Relaxed crystal structures

Sr3Sn2O7 (Cmcm), relaxed in HSE06:
{"group": "Cmcm", "cell": {"a": 20.482, "b": 5.792, "c": 5.719}, "sites": [["Sr", "4c", 0, 0.2458, 0.25], ["Sr", "8g", 0.1869, 0.2379, 0.25], ["Sn", "8g", 0.0986, 0.7487, 0.25], ["O", "4c", 0, 0.6819, 0.25], ["O", "8e", 0.084, 0, 0], ["O", "8e", 0.3891, 0, 0], ["O", "8g", 0.1968, 0.8061, 0.25]]}

Sr3Ga2O6 (P21/c), relaxed in HSE06:
{"group": "P2_1/n", "cell": {"a": 5.412, "b": 11.132, "c": 12.584, "beta": 93.96}, "sites": [["Sr", "4e", 0.7073, 0.7268, 0.0541], ["Sr", "4e", 0.7886, 0.4019, 0.0941], ["Sr", "4e", 0.2678, 0.4124, 0.4263], ["Ga", "4e", 0.8069, 0.5679, 0.3239], ["Ga", "4e", 0.2697, 0.5606, 0.1603], ["O", "4e", 0.8723, 0.6962, 0.4092], ["O", "4e", 0.1639, 0.6985, 0.0922], ["O", "4e", 0.7145, 0.4461, 0.4159], ["O", "4e", 0.2612, 0.4433, 0.0562], ["O", "4e", 0.078, 0.4974, 0.2623], ["O", "4e", 0.6029, 0.585, 0.2005]]}

Sr3Ga2O6 (P21/c), relaxed in HSEsol:
{"group": "P2_1/n", "cell": {"a": 5.338, "b": 11.051, "c": 12.486, "beta": 93.88}, "sites": [["Sr", "4e", 0.706, 0.7272, 0.0542], ["Sr", "4e", 0.7878, 0.402, 0.0944], ["Sr", "4e", 0.2662, 0.4128, 0.4266], ["Ga", "4e", 0.8077, 0.568, 0.3238], ["Ga", "4e", 0.2696, 0.5607, 0.1596], ["O", "4e", 0.8755, 0.6962, 0.4094], ["O", "4e", 0.1653, 0.6989, 0.0911], ["O", "4e", 0.7155, 0.4463, 0.4161], ["O", "4e", 0.262, 0.4432, 0.0554], ["O", "4e", 0.0783, 0.4963, 0.2616], ["O", "4e", 0.604, 0.5855, 0.2003]]}

Sr3Cu2Sc2O5S2 (I4/mmm), relaxed in r2SCAN:
{"group": "I4/mmm", "cell": {"a": 4.068, "c": 25.938}, "sites": [["Sr", "2a", 0, 0, 0], ["Sr", "4e", 0, 0, 0.1445], ["Cu", "4d", 0, 0.5, 0.25], ["Sc", "4e", 0, 0, 0.4237], ["O", "2b", 0, 0, 0.5], ["O", "8g", 0, 0.5, 0.0864], ["S", "4e", 0, 0, 0.3009]]}

Sr3Nd4O9 (Cc), relaxed in HSE06:
{"group": "Cc", "cell": {"a": 11.556, "b": 7.227, "c": 13.125, "beta": 115.5}, "sites": [["Sr", "4a", 0, 0.0643, 0], ["Sr", "4a", 0.0883, 0.1489, 0.2767], ["Sr", "4a", 0.0944, 0.3542, 0.6609], ["Nd", "4a", 0.1765, 0.4254, 0.9451], ["Nd", "4a", 0.3062, 0.1267, 0.571], ["Nd", "4a", 0.3441, 0.2925, 0.2239], ["Nd", "4a", 0.3703, 0.1323, 0.8658], ["O", "4a", 0.0657, 0.1569, 0.8477], ["O", "4a", 0.0939, 0.2649, 0.4678], ["O", "4a", 0.1265, 0.3439, 0.0961], ["O", "4a", 0.2041, 0.0428, 0.6837], ["O", "4a", 0.2953, 0.4355, 0.8314], ["O", "4a", 0.3267, 0.171, 0.3971], ["O", "4a", 0.3525, 0.1864, 0.0428], ["O", "4a", 0.3718, 0.4302, 0.6172], ["O", "4a", 0.4789, 0.0303, 0.7584]]}
